Relaxed point defects in Fe7Ni5 (Cmmm)

Each is one defect in a periodic cell, named by the atoms that it adds and removes. Nearby atoms may have rearranged, and its site needn't be the most stable one. Unless it was free, the lattice is the bulk crystal's, which may come from another functional.

One interstitial H atom (Fe28HNi20, net moment 94.3 μB), relaxed in r2SCAN with the lattice free:
49
Lattice="5.4062 0 6.5786 0.0005 0 13.157 -8.1093 -7.7246 -9.868" pbc="T T T"
Ni -5.411 -5.163 -6.581
Fe -4.079 -6.397 -4.942
Ni -5.4 -7.707 -3.295
Ni -5.395 -5.163 -3.297
Fe -4.075 -6.392 -1.65
Ni -5.4 -7.707 -0.006
Fe -2.698 -7.702 -0.005
Ni -5.395 -5.162 -0.002
Fe -2.699 -5.052 -0.004
Fe -0.011 -2.63 0.011
Fe -4.078 -6.395 1.642
Fe -1.32 -6.397 1.642
Ni -4.045 -3.853 1.645
Ni -1.351 -3.851 1.645
Ni -5.404 -7.707 3.284
Fe -2.698 -7.707 3.287
Ni -5.41 -5.162 3.281
Fe -2.699 -5.072 3.286
Fe 0.018 -2.63 3.268
Fe -4.082 -6.399 4.928
Fe -1.317 -6.399 4.929
Ni -1.294 -3.861 4.929
Ni 1.357 -3.84 4.929
H -2.699 -2.762 4.929
Fe 1.385 -1.296 4.93
Fe 4.028 -1.296 4.928
Ni -5.404 -7.707 6.573
Fe -2.701 -7.707 6.57
Fe -2.7 -5.072 6.571
Fe 0.018 -2.632 6.591
Ni 2.708 -2.527 6.58
Fe -1.32 -6.395 8.215
Ni -1.354 -3.853 8.212
Fe 1.38 -1.289 8.217
Fe 4.036 -1.285 8.217
Fe -0.01 -2.632 9.845
Ni 2.708 -2.532 9.828
Fe -2.701 -7.702 9.862
Fe -2.7 -5.052 9.862
Fe -1.323 -6.391 11.507
Ni 1.302 -3.861 11.507
Ni -1.35 -3.84 11.507
Fe 1.356 -1.278 11.507
Fe 4.058 -1.278 11.508
Ni 2.706 -2.532 13.187
Ni 1.358 -3.851 14.791
Fe 1.378 -1.285 14.798
Fe 4.034 -1.289 14.798
Ni 2.706 -2.527 16.434

One interstitial B atom (BFe42Ni30, net moment 140.9 μB), relaxed in r2SCAN with the lattice free:
73
Lattice="5.4512 0 6.5956 -8.1768 -7.7182 -9.8934 -10.9413 -15.4364 -32.9463" pbc="T T T"
Ni -16.437 -23.138 -39.589
Fe -15.096 -21.817 -37.968
Fe -13.725 -20.499 -36.31
Ni -12.421 -19.273 -34.655
Ni -15.034 -19.286 -34.627
Ni -11.056 -20.607 -32.961
Fe -13.683 -20.488 -32.969
Fe -11.034 -18.054 -32.952
Ni -13.685 -17.958 -32.974
Ni -12.338 -19.281 -31.306
Ni -9.674 -19.3 -31.333
Fe -12.35 -16.719 -31.312
Fe -9.632 -16.706 -31.314
Fe -10.969 -18.081 -29.662
Fe -10.959 -15.416 -29.657
Ni -13.628 -17.958 -29.638
Fe -6.92 -16.735 -28.071
Fe -12.303 -16.737 -27.982
Fe -9.558 -16.737 -28.034
Fe -9.564 -14.119 -28.009
Fe -10.902 -15.416 -26.359
Ni -8.213 -15.422 -26.393
Ni -8.236 -12.889 -26.364
Ni -13.601 -15.42 -26.321
Fe -9.511 -16.719 -24.704
Fe -9.523 -14.123 -24.688
Fe -6.887 -14.123 -24.732
Ni -8.174 -12.889 -23.057
Ni -8.196 -15.422 -23.028
Fe -6.845 -14.119 -21.411
Ni -9.462 -11.582 -21.385
Ni -6.797 -11.563 -21.412
Fe -9.491 -14.099 -21.346
Ni -8.08 -12.888 -19.757
Fe -8.102 -10.335 -19.766
Fe -5.453 -12.769 -19.749
Fe -10.87 -12.726 -19.661
Fe -6.807 -14.111 -18.074
Ni -9.196 -11.629 -18.075
Ni -6.714 -11.554 -18.063
Ni -4.101 -11.568 -18.092
Fe -6.764 -9.016 -18.052
Fe -2.715 -10.363 -16.461
Ni -8.086 -12.905 -16.409
Fe -5.41 -12.781 -16.408
Fe -8.12 -10.345 -16.379
Ni -5.398 -10.248 -16.39
Ni -6.77 -11.598 -14.785
Fe -6.785 -8.987 -14.82
Fe -4.052 -8.988 -14.809
Ni -5.416 -10.233 -13.314
Ni -5.421 -7.713 -13.148
Fe -2.708 -7.709 -13.096
Fe -6.82 -9.049 -11.587
B -5.46 -10.893 -11.535
Fe -4.1 -9.049 -11.483
Fe -4.096 -6.397 -11.459
Ni -5.499 -7.713 -9.922
Fe -2.723 -7.689 -9.856
Fe -4.166 -6.39 -8.27
Fe -4.135 -8.987 -8.25
Fe -1.302 -6.39 -8.204
Fe -2.775 -5.008 -6.707
Fe -2.746 -7.689 -6.618
Fe -1.373 -6.398 -5.015
Ni -1.424 -3.88 -4.987
Fe -2.761 -7.709 -3.379
Ni -0.108 -5.186 -3.363
Fe -0.074 -2.627 -3.393
Fe -1.387 -6.392 -1.698
Ni 1.002 -3.91 -1.697
Ni 2.673 -2.515 0.137
Ni 2.655 -2.53 3.213

One interstitial O atom (Fe42Ni30O, net moment 142.8 μB), relaxed in r2SCAN with the lattice free:
73
Lattice="5.3802 0 6.643 -8.0702 -7.7622 -9.9645 -10.784 -15.5244 -33.1958" pbc="T T T"
Ni -16.165 -20.713 -39.827
Fe -14.871 -21.942 -38.123
Ni -14.792 -19.404 -34.859
Ni -12.172 -19.422 -34.837
Fe -12.181 -16.855 -34.802
Fe -13.471 -20.615 -33.176
Ni -13.489 -18.085 -33.181
Fe -12.14 -16.839 -31.55
Ni -12.102 -19.393 -31.538
Ni -9.482 -19.375 -31.515
Fe -10.781 -18.182 -29.855
Ni -13.443 -18.085 -29.9
Ni -8.095 -18.084 -29.862
Fe -10.776 -15.517 -29.883
Ni -8.1 -15.517 -29.857
Fe -12.141 -16.83 -28.224
Fe -9.411 -16.83 -28.214
Fe -9.411 -14.205 -28.214
Fe -10.777 -15.517 -26.555
Ni -8.104 -15.517 -26.536
Ni -8.109 -12.95 -26.538
Fe -9.413 -16.839 -24.887
Fe -9.413 -14.196 -24.887
Fe -6.759 -14.196 -24.907
Ni -8.068 -15.517 -23.258
Ni -8.063 -12.95 -23.257
Fe -10.771 -15.517 -23.234
Fe -9.372 -14.18 -21.636
Fe -6.761 -14.205 -21.581
Ni -6.76 -11.631 -21.578
Fe -10.772 -12.818 -19.998
Ni -8.073 -15.517 -19.938
Ni -8.077 -12.951 -19.932
Fe -5.391 -12.853 -19.94
Fe -8.081 -10.436 -19.903
Fe -6.762 -14.201 -18.26
Ni -6.69 -11.66 -18.28
Ni -9.473 -11.641 -18.286
Ni -4.07 -11.642 -18.257
Fe -6.682 -9.093 -18.315
Fe -8.082 -10.455 -16.676
Fe -5.391 -12.836 -16.582
Fe -2.701 -10.42 -16.618
Ni -5.387 -10.322 -16.611
Ni -6.782 -11.632 -14.964
Ni -4 -11.613 -14.958
Fe -6.696 -9.161 -14.962
Fe -4.072 -9.072 -14.938
Ni -5.409 -10.329 -13.3
Ni -5.398 -7.755 -13.288
Fe -4.091 -9.091 -11.676
Fe -4.091 -6.42 -11.676
Fe -6.677 -9.091 -11.566
Fe -2.697 -7.755 -10.231
Ni -5.371 -7.755 -9.954
Ni -5.359 -10.329 -9.942
Fe -4.072 -9.161 -8.28
O -2.694 -7.755 -8.299
Fe -4.072 -6.35 -8.28
Fe -1.316 -6.35 -8.319
Ni -0.029 -5.182 -6.657
Fe -2.686 -5.055 -6.566
Fe -2.691 -7.755 -6.368
Ni -1.296 -3.87 -4.956
Fe -1.297 -6.42 -4.923
Fe -2.687 -7.755 -3.329
Ni 0.021 -5.182 -3.299
Fe -2.687 -5.074 -3.339
Fe 0.004 -2.693 -3.244
Fe -1.316 -6.439 -1.661
Ni 1.394 -3.878 -1.635
Fe 0.003 -2.674 -0.017
Fe 1.374 -1.31 1.661

One interstitial C atom (CFe42Ni30, net moment 140.4 μB), relaxed in r2SCAN with the lattice free:
73
Lattice="5.3736 0 6.6241 -8.0604 -7.7603 -9.9362 -10.7787 -15.5207 -33.095" pbc="T T T"
Fe -14.845 -21.937 -38.023
Ni -14.797 -19.391 -34.755
Ni -12.126 -19.409 -34.733
Fe -12.158 -16.851 -34.711
Fe -13.458 -20.609 -33.095
Ni -13.473 -18.077 -33.088
Fe -12.133 -16.831 -31.451
Ni -12.11 -19.397 -31.443
Ni -9.44 -19.379 -31.421
Fe -10.771 -18.178 -29.783
Ni -13.439 -18.077 -29.804
Fe -10.768 -15.514 -29.789
Ni -8.087 -15.514 -29.769
Fe -12.133 -16.828 -28.136
Fe -9.405 -16.828 -28.132
Fe -9.405 -14.199 -28.132
Fe -10.77 -15.514 -26.478
Ni -8.093 -15.514 -26.465
Ni -8.099 -12.951 -26.464
Fe -9.404 -16.831 -24.817
Fe -9.404 -14.196 -24.817
Fe -6.76 -14.196 -24.827
Fe -10.766 -15.514 -23.169
Ni -8.072 -15.514 -23.178
Ni -8.065 -12.951 -23.18
Fe -9.379 -14.176 -21.557
Fe -6.76 -14.199 -21.512
Ni -6.741 -11.637 -21.513
Ni -8.077 -15.514 -19.875
Ni -8.084 -12.953 -19.869
Fe -10.759 -12.822 -19.89
Fe -5.393 -12.849 -19.86
Fe -8.08 -10.429 -19.866
Fe -6.767 -14.199 -18.208
Ni -9.425 -11.63 -18.223
Ni -6.725 -11.648 -18.222
Ni -4.054 -11.63 -18.201
Fe -6.692 -9.091 -18.245
Fe -5.393 -12.838 -16.554
Fe -8.072 -10.445 -16.578
Ni -5.397 -10.314 -16.557
Fe -2.706 -10.418 -16.548
Ni -6.738 -11.637 -14.911
Ni -4.038 -11.619 -14.91
Fe -6.713 -9.115 -14.905
Fe -4.08 -9.068 -14.896
Ni -5.403 -10.321 -13.254
Ni -5.393 -7.753 -13.243
Fe -4.08 -9.089 -11.625
Fe -4.08 -6.418 -11.625
Fe -6.679 -9.089 -11.548
Fe -2.7 -7.753 -10.151
Ni -5.356 -10.321 -9.919
Ni -5.366 -7.753 -9.93
Fe -4.046 -9.115 -8.268
C -2.693 -7.753 -8.274
Fe -4.046 -6.391 -8.268
Fe -1.339 -6.391 -8.281
Ni -5.362 -5.193 -6.616
Ni -0.029 -5.186 -6.63
Fe -2.687 -5.061 -6.595
Fe -2.686 -7.753 -6.398
Fe -1.306 -6.418 -4.924
Ni -1.334 -3.877 -4.95
Fe -2.68 -7.753 -3.316
Ni 0.017 -5.186 -3.295
Fe -2.679 -5.078 -3.306
Fe 0 -2.685 -3.283
Fe -1.305 -6.439 -1.653
Ni 1.353 -3.869 -1.637
Fe 0.007 -2.669 0.006
Fe 1.382 -1.307 1.659
Ni 2.698 -2.553 3.32

One interstitial N atom (Fe42NNi30, net moment 141.4 μB), relaxed in r2SCAN with the lattice free:
73
Lattice="5.3737 0 6.6182 -8.0606 -7.7648 -9.9273 -10.7648 -15.5295 -33.0771" pbc="T T T"
Fe -14.837 -21.952 -37.998
Ni -14.767 -19.41 -34.734
Ni -12.142 -19.427 -34.714
Fe -12.15 -16.858 -34.689
Fe -13.448 -20.622 -33.057
Ni -13.463 -18.088 -33.064
Ni -12.08 -19.4 -31.424
Ni -9.455 -19.383 -31.405
Fe -12.119 -16.844 -31.434
Ni -13.428 -18.088 -29.789
Fe -10.756 -15.523 -29.774
Ni -8.079 -15.523 -29.756
Fe -10.761 -18.188 -29.748
Fe -12.126 -16.836 -28.119
Fe -9.391 -16.836 -28.116
Fe -9.391 -14.209 -28.116
Fe -10.761 -15.523 -26.461
Ni -8.083 -15.523 -26.447
Ni -8.089 -12.957 -26.446
Fe -9.398 -16.844 -24.801
Fe -9.398 -14.201 -24.801
Fe -6.745 -14.201 -24.815
Fe -10.758 -15.523 -23.152
Ni -8.06 -15.523 -23.17
Ni -8.055 -12.957 -23.171
Fe -9.367 -14.187 -21.546
Fe -6.752 -14.209 -21.501
Ni -6.75 -11.635 -21.501
Ni -8.065 -15.523 -19.861
Ni -8.073 -12.959 -19.852
Fe -5.382 -12.857 -19.869
Fe -10.756 -12.823 -19.906
Fe -8.07 -10.436 -19.833
Fe -6.756 -14.204 -18.197
Ni -6.689 -11.662 -18.212
Ni -9.447 -11.645 -18.214
Ni -4.063 -11.645 -18.192
Fe -6.681 -9.093 -18.237
Fe -8.069 -10.457 -16.597
Fe -2.695 -10.423 -16.559
Fe -5.384 -12.844 -16.524
Ni -5.387 -10.321 -16.543
Ni -6.76 -11.636 -14.904
Ni -4.002 -11.618 -14.903
Fe -6.713 -9.127 -14.899
Fe -4.069 -9.076 -14.888
Ni -5.399 -10.327 -13.253
Ni -5.385 -7.758 -13.238
Fe -4.079 -9.092 -11.621
Fe -4.079 -6.423 -11.621
Fe -6.674 -9.092 -11.537
Fe -2.694 -7.758 -10.151
Ni -5.354 -10.327 -9.905
Ni -5.368 -7.758 -9.92
Fe -4.04 -9.127 -8.259
N -2.689 -7.758 -8.27
Fe -4.04 -6.388 -8.259
Fe -1.339 -6.388 -8.281
Ni -5.366 -5.194 -6.615
Ni -0.025 -5.188 -6.635
Fe -2.683 -5.059 -6.561
Fe -2.684 -7.758 -6.389
Fe -1.3 -6.423 -4.919
Ni -1.305 -3.871 -4.944
Fe -2.681 -7.758 -3.315
Ni 0.02 -5.188 -3.286
Fe -2.682 -5.079 -3.325
Fe 0.004 -2.692 -3.252
Fe -1.309 -6.439 -1.652
Ni 1.382 -3.88 -1.635
Fe 0.005 -2.672 -0.016
Fe 1.378 -1.311 1.657
Ni 2.695 -2.557 3.312

One interstitial F atom (FFe42Ni30, net moment 143 μB), relaxed in r2SCAN with the lattice free:
73
Lattice="5.3849 0 6.6721 -8.0773 -7.7629 -10.0081 -10.8021 -15.5258 -33.3339" pbc="T T T"
Ni -16.195 -20.71 -39.978
Fe -14.897 -21.938 -38.271
Ni -14.821 -19.405 -35.001
Ni -12.183 -19.424 -34.977
Fe -12.204 -16.862 -34.935
Fe -13.489 -20.618 -33.32
Ni -13.509 -18.088 -33.317
Ni -12.128 -19.396 -31.665
Fe -12.16 -16.84 -31.682
Ni -9.491 -19.377 -31.641
Fe -10.796 -18.183 -29.984
Ni -13.46 -18.088 -30.029
Ni -8.118 -18.091 -29.97
Fe -10.793 -15.519 -30.004
Ni -8.107 -15.519 -29.98
Fe -12.156 -16.83 -28.345
Fe -9.429 -16.83 -28.329
Fe -9.429 -14.207 -28.329
Fe -10.792 -15.519 -26.67
Ni -8.12 -15.519 -26.645
Ni -8.125 -12.949 -26.645
Fe -9.424 -16.84 -24.992
Fe -9.424 -14.198 -24.992
Fe -6.775 -14.198 -25.01
Ni -8.079 -15.519 -23.357
Ni -8.075 -12.949 -23.357
Fe -10.783 -15.519 -23.338
Fe -9.38 -14.175 -21.739
Fe -6.771 -14.207 -21.673
Ni -6.764 -11.633 -21.673
Fe -10.784 -12.824 -20.079
Ni -8.093 -15.519 -20.022
Ni -8.082 -12.947 -20.032
Fe -5.403 -12.855 -20.018
Fe -8.092 -10.437 -19.999
Ni -6.709 -11.661 -18.361
Ni -9.474 -11.633 -18.363
Fe -6.687 -9.1 -18.403
Fe -6.766 -14.206 -18.338
Ni -4.071 -11.642 -18.337
Fe -5.399 -12.838 -16.663
Fe -8.092 -10.451 -16.743
Fe -2.71 -10.42 -16.682
Ni -5.389 -10.328 -16.696
Ni -6.781 -11.642 -15.027
Ni -4.016 -11.614 -15.025
Fe -6.659 -9.218 -15.028
Fe -4.073 -9.069 -15.002
Ni -5.415 -7.756 -13.351
Ni -5.41 -10.337 -13.347
Fe -4.1 -9.092 -11.735
Fe -4.1 -6.42 -11.735
Fe -6.682 -9.092 -11.605
Fe -2.7 -7.756 -10.344
Ni -5.372 -10.337 -9.993
Ni -5.367 -7.756 -9.989
Fe -1.274 -6.294 -8.356
Fe -4.123 -9.218 -8.312
F -2.699 -7.756 -8.334
Fe -4.123 -6.294 -8.312
Ni -0.025 -5.175 -6.675
Fe -2.69 -5.061 -6.597
Fe -2.697 -7.756 -6.324
Ni -1.308 -3.879 -4.977
Fe -1.297 -6.42 -4.933
Fe -2.692 -7.756 -3.338
Ni 0.013 -5.175 -3.321
Fe -2.69 -5.075 -3.341
Fe 0.002 -2.688 -3.261
Fe -1.324 -6.443 -1.666
Ni 1.384 -3.87 -1.641
Fe 0.002 -2.674 -0.005
Fe 1.368 -1.306 1.67

One interstitial Cl atom (ClFe42Ni30, net moment 142.4 μB), relaxed in r2SCAN with the lattice free:
73
Lattice="5.4403 0 6.6957 -8.1604 -7.7174 -10.0436 -10.8832 -15.4348 -33.4758" pbc="T T T"
Fe -15.083 -21.907 -38.47
Ni -14.962 -19.31 -35.19
Ni -12.428 -19.31 -35.211
Ni -11.019 -20.643 -33.465
Fe -13.621 -20.516 -33.491
Ni -13.64 -17.991 -33.494
Fe -11.027 -18.051 -33.405
Ni -12.298 -19.315 -31.79
Ni -9.684 -19.283 -31.813
Fe -12.304 -16.74 -31.792
Ni -8.24 -17.99 -30.2
Fe -10.892 -15.444 -30.158
Ni -8.205 -15.448 -30.168
Fe -10.923 -18.095 -30.119
Ni -13.567 -17.991 -30.12
Fe -6.879 -16.776 -28.497
Fe -9.506 -16.75 -28.479
Fe -12.261 -16.75 -28.439
Fe -9.531 -14.156 -28.447
Ni -8.192 -15.459 -26.778
Fe -5.481 -15.465 -26.808
Fe -10.875 -15.444 -26.76
Ni -8.214 -12.909 -26.771
Fe -9.463 -16.74 -25.126
Fe -12.229 -14.131 -25.063
Fe -9.49 -14.134 -25.077
Fe -6.837 -14.134 -25.146
Ni -8.113 -12.909 -23.451
Ni -8.135 -15.459 -23.444
Fe -9.404 -14.189 -21.796
Fe -6.796 -14.156 -21.775
Ni -9.363 -11.566 -21.758
Ni -6.749 -11.597 -21.781
Fe -10.792 -12.944 -20.408
Fe -8.021 -10.333 -20.165
Ni -8.028 -12.926 -20.106
Fe -5.426 -12.798 -20.08
Ni -6.619 -11.592 -18.359
Ni -4.085 -11.593 -18.381
Ni -8.959 -11.427 -18.394
Fe -6.728 -9.059 -18.378
Fe -2.684 -10.378 -16.756
Ni -5.367 -10.273 -16.674
Ni -5.402 -7.73 -16.706
Fe -5.39 -12.795 -16.643
Fe -8.053 -10.317 -16.611
Ni -6.808 -11.572 -15.023
Fe -6.723 -9.019 -15.015
Fe -4.062 -9.035 -15.041
Ni -5.375 -10.266 -13.42
Ni -5.42 -7.741 -13.371
Fe -2.686 -7.747 -13.371
Fe -6.821 -9.026 -11.75
Fe -4.063 -9.026 -11.693
Fe -4.107 -6.46 -11.718
Ni -5.464 -7.742 -10.071
Fe -2.684 -7.738 -10.021
Fe -4.162 -9.019 -8.428
Fe -4.174 -6.425 -8.399
Cl -2.722 -4.395 -8.373
Fe -1.269 -6.425 -8.348
Fe -2.76 -7.738 -6.726
Ni 0.09 -5.206 -6.644
Fe -2.812 -5.226 -6.383
Ni -1.356 -3.855 -5.071
Fe -1.337 -6.46 -5.029
Fe -2.774 -5.077 -3.451
Fe -0.111 -2.599 -3.483
Ni -0.094 -5.206 -3.407
Fe -1.375 -6.413 -1.728
Ni 0.795 -3.709 -1.701
Ni 2.652 -2.549 0.021
Fe 1.339 -1.318 1.643

One interstitial He atom (Fe42HeNi30, net moment 142.2 μB), relaxed in r2SCAN with the lattice free:
73
Lattice="5.3939 -0.0035 6.668 -8.086 -7.704 -10.0019 -10.8145 -15.4111 -33.3102" pbc="T T T"
Fe -17.521 -21.817 -41.468
Fe -14.885 -21.825 -38.309
Fe -13.686 -20.349 -36.647
Fe -12.197 -16.747 -34.992
Ni -14.893 -19.252 -34.94
Fe -13.528 -20.462 -33.294
Fe -10.834 -18.065 -33.323
Ni -13.519 -17.958 -33.31
Fe -10.868 -15.538 -33.31
Ni -9.495 -19.236 -31.679
Ni -12.159 -19.261 -31.643
Fe -12.2 -16.735 -31.626
Fe -10.8 -18.065 -29.976
Ni -13.513 -17.95 -29.989
Ni -8.123 -17.951 -29.975
Fe -10.827 -15.433 -29.954
Ni -8.11 -15.43 -29.947
Fe -12.188 -16.723 -28.324
Fe -9.44 -16.726 -28.298
Fe -9.449 -14.102 -28.317
Fe -10.81 -15.408 -26.664
Ni -8.122 -15.416 -26.653
Ni -8.129 -12.868 -26.654
Fe -9.434 -16.719 -24.996
Fe -9.436 -14.105 -25
Fe -6.804 -14.12 -24.974
Fe -10.794 -15.414 -23.339
Ni -8.121 -15.414 -23.316
Ni -8.131 -12.879 -23.319
Fe -9.433 -14.11 -21.653
Ni -6.784 -11.557 -21.654
Fe -6.804 -14.105 -21.649
Ni -8.115 -12.873 -19.988
Fe -10.779 -12.76 -19.98
Fe -5.423 -12.763 -19.998
Fe -8.105 -10.357 -19.996
Fe -6.777 -14.107 -18.343
Ni -9.436 -11.557 -18.323
Ni -6.751 -11.553 -18.335
Ni -4.072 -11.563 -18.33
Fe -6.734 -9.012 -18.322
Ni -8.055 -12.86 -16.682
Fe -5.4 -12.77 -16.671
Fe -8.093 -10.359 -16.659
Ni -5.4 -10.251 -16.671
Ni -5.41 -7.707 -16.655
Fe -2.739 -10.353 -16.641
Ni -4.07 -11.569 -14.991
Ni -6.712 -11.55 -15.019
Fe -6.71 -9.025 -14.998
Fe -4.081 -9.022 -15.001
Ni -5.375 -7.725 -13.357
Ni -5.386 -10.255 -13.324
Fe -6.694 -9.014 -11.656
Fe -4.065 -9.02 -11.669
Fe -4.069 -6.409 -11.671
Ni -5.36 -10.248 -9.984
Ni -5.326 -7.738 -9.988
Fe -2.692 -7.72 -9.98
Fe -4.062 -9.03 -8.31
Fe -4.071 -6.408 -8.308
Fe -1.333 -6.405 -8.313
Fe -2.7 -7.738 -6.675
Fe -2.702 -5.052 -6.664
Ni -5.37 -5.153 -6.647
Fe -1.3 -6.413 -5.17
Ni -1.331 -3.873 -4.979
He -1.607 -6.148 -3.337
Ni 0.193 -5.106 -3.32
Fe 0.018 -2.662 -3.324
Ni -1.351 -3.877 -1.676
Ni 1.374 -3.833 -1.625
Fe 1.379 -1.304 1.662

One interstitial Al atom (AlFe42Ni30, net moment 142.3 μB), relaxed in r2SCAN with the lattice free:
73
Lattice="-5.394 -0.0046 -6.6445 -8.078 7.853 -9.9715 -10.7902 15.7235 -33.2083" pbc="T T T"
Ni -21.503 21.053 -46.196
Ni -21.582 20.954 -43.254
Ni -20.412 19.618 -41.573
Ni -18.192 19.009 -41.526
Fe -18.815 20.823 -39.983
Ni -19.013 18.181 -39.641
Fe -17.546 17.006 -38.211
Ni -17.608 19.636 -38.212
Ni -18.889 18.268 -36.565
Fe -16.2 18.394 -36.631
Fe -16.174 15.738 -36.527
Fe -14.84 14.425 -34.854
Fe -12.149 16.854 -34.873
Fe -17.531 17.019 -34.921
Fe -14.791 17.078 -34.883
Fe -16.177 15.692 -33.235
Ni -13.5 15.668 -33.191
Fe -14.794 14.328 -31.578
Fe -12.14 14.356 -31.582
Fe -14.847 16.962 -31.497
Ni -13.475 13.109 -29.921
Fe -16.144 15.688 -29.924
Ni -13.46 15.679 -29.919
Fe -12.126 14.342 -28.277
Fe -14.761 14.36 -28.271
Ni -12.13 11.812 -28.235
Fe -13.469 10.561 -26.611
Fe -16.11 12.999 -26.628
Fe -10.791 12.992 -26.553
Ni -13.461 13.124 -26.586
Ni -13.448 15.682 -26.613
Fe -12.104 9.169 -24.935
Ni -9.43 11.738 -24.949
Ni -14.73 11.771 -24.928
Ni -12.144 11.752 -24.924
Fe -12.134 14.361 -24.92
Ni -10.742 10.397 -23.301
Fe -10.743 12.968 -23.307
Fe -13.45 10.53 -23.245
Fe -8.103 10.54 -23.231
Ni -13.435 13.112 -23.235
Ni -12.012 11.732 -21.662
Fe -12.073 9.153 -21.633
Fe -9.442 9.153 -21.628
Ni -9.411 11.777 -21.627
Ni -10.763 7.85 -19.963
Ni -10.698 10.4 -20.003
Fe -9.349 6.572 -18.393
Fe -12.077 9.161 -18.309
Fe -9.419 9.204 -18.304
Ni -10.737 7.836 -16.715
Fe -8.054 7.831 -16.64
Ni -10.719 10.402 -16.633
Fe -9.449 6.479 -15
Fe -6.696 6.51 -14.958
Fe -12.106 6.722 -14.984
Fe -9.452 9.095 -15.014
Fe -8.072 7.842 -13.36
Fe -8.067 5.143 -13.327
Ni -10.757 7.822 -13.294
Ni -9.369 3.904 -11.658
Ni -6.787 3.903 -11.69
Fe -6.73 6.537 -11.709
Fe -9.354 6.488 -11.54
Ni -5.28 5.321 -10.345
Al -5.428 2.719 -9.996
Fe -8.067 7.843 -10.005
Fe -7.997 5.078 -9.895
Ni -3.747 3.803 -8.354
Fe -5.814 4.645 -8.336
Fe -5.434 2.718 -6.708
Fe -4.06 1.333 -5.133
Ni -2.793 2.451 -3.57

One interstitial Zn atom (Fe42Ni30Zn, net moment 142.4 μB), relaxed in r2SCAN with the lattice free:
73
Lattice="5.3844 -0.003 6.6815 -8.0611 -7.8218 -10.0278 -10.7692 -15.6622 -33.3937" pbc="T T T"
Ni -16.146 -23.453 -40.078
Fe -14.828 -22.14 -38.417
Ni -14.832 -19.6 -38.388
Fe -13.478 -20.779 -36.727
Fe -12.1 -22.107 -35.053
Ni -14.808 -19.551 -35.068
Ni -12.168 -19.529 -35.069
Ni -10.807 -20.903 -33.375
Fe -13.451 -20.752 -33.402
Ni -13.459 -18.194 -33.409
Fe -10.819 -18.328 -33.341
Ni -12.114 -19.558 -31.729
Fe -12.16 -16.958 -31.726
Fe -9.481 -16.904 -31.62
Fe -10.774 -18.361 -30.061
Ni -13.418 -18.213 -30.088
Ni -8.107 -18.215 -30.065
Fe -10.776 -15.644 -30.06
Fe -12.128 -17.003 -28.409
Fe -9.409 -16.969 -28.395
Fe -6.769 -16.969 -28.392
Fe -9.398 -14.33 -28.384
Ni -13.435 -15.671 -26.788
Fe -10.765 -15.642 -26.717
Ni -8.087 -15.646 -26.711
Fe -5.412 -15.649 -26.7
Ni -8.089 -13.09 -26.707
Fe -9.412 -16.981 -25.034
Fe -9.402 -14.317 -25.044
Fe -6.762 -14.315 -25.03
Ni -8.087 -15.659 -23.387
Fe -10.777 -15.61 -23.434
Ni -8.066 -13.067 -23.359
Fe -9.417 -14.355 -21.752
Fe -6.685 -14.392 -21.815
Ni -6.708 -11.685 -21.734
Ni -7.964 -13.179 -20.381
Fe -5.36 -12.968 -20.09
Fe -10.702 -12.918 -19.999
Fe -8.11 -10.549 -19.97
Fe -6.775 -14.249 -18.401
Ni -8.569 -12.422 -18.412
Ni -3.989 -11.756 -18.365
Ni -6.445 -11.703 -18.373
Fe -6.725 -9.176 -18.383
Fe -8.129 -10.588 -16.8
Fe -5.354 -12.961 -16.66
Fe -2.696 -10.507 -16.7
Ni -5.339 -10.399 -16.691
Fe -6.79 -9.169 -15.191
Ni -6.722 -11.727 -15.036
Ni -4.026 -11.696 -15.029
Fe -4.071 -9.086 -15.046
Ni -5.532 -10.252 -13.611
Ni -5.405 -7.804 -13.379
Zn -4.844 -11.099 -11.678
Fe -6.704 -9.178 -11.679
Fe -4.027 -8.919 -11.699
Fe -4.024 -6.458 -11.564
Ni -5.42 -7.773 -9.967
Fe -2.706 -7.821 -10.032
Fe -1.35 -6.666 -8.374
Fe -4.065 -6.456 -8.355
Fe -4.06 -9.106 -8.347
Fe -2.696 -7.846 -6.661
Fe -2.67 -5.137 -6.731
Ni 0.067 -5.349 -6.397
Fe -1.35 -6.548 -4.987
Ni -1.423 -3.912 -5.021
Ni -0.071 -5.221 -3.364
Fe -0.065 -2.674 -3.4
Ni 1.043 -3.924 -1.678
Ni 2.515 -2.437 0.272
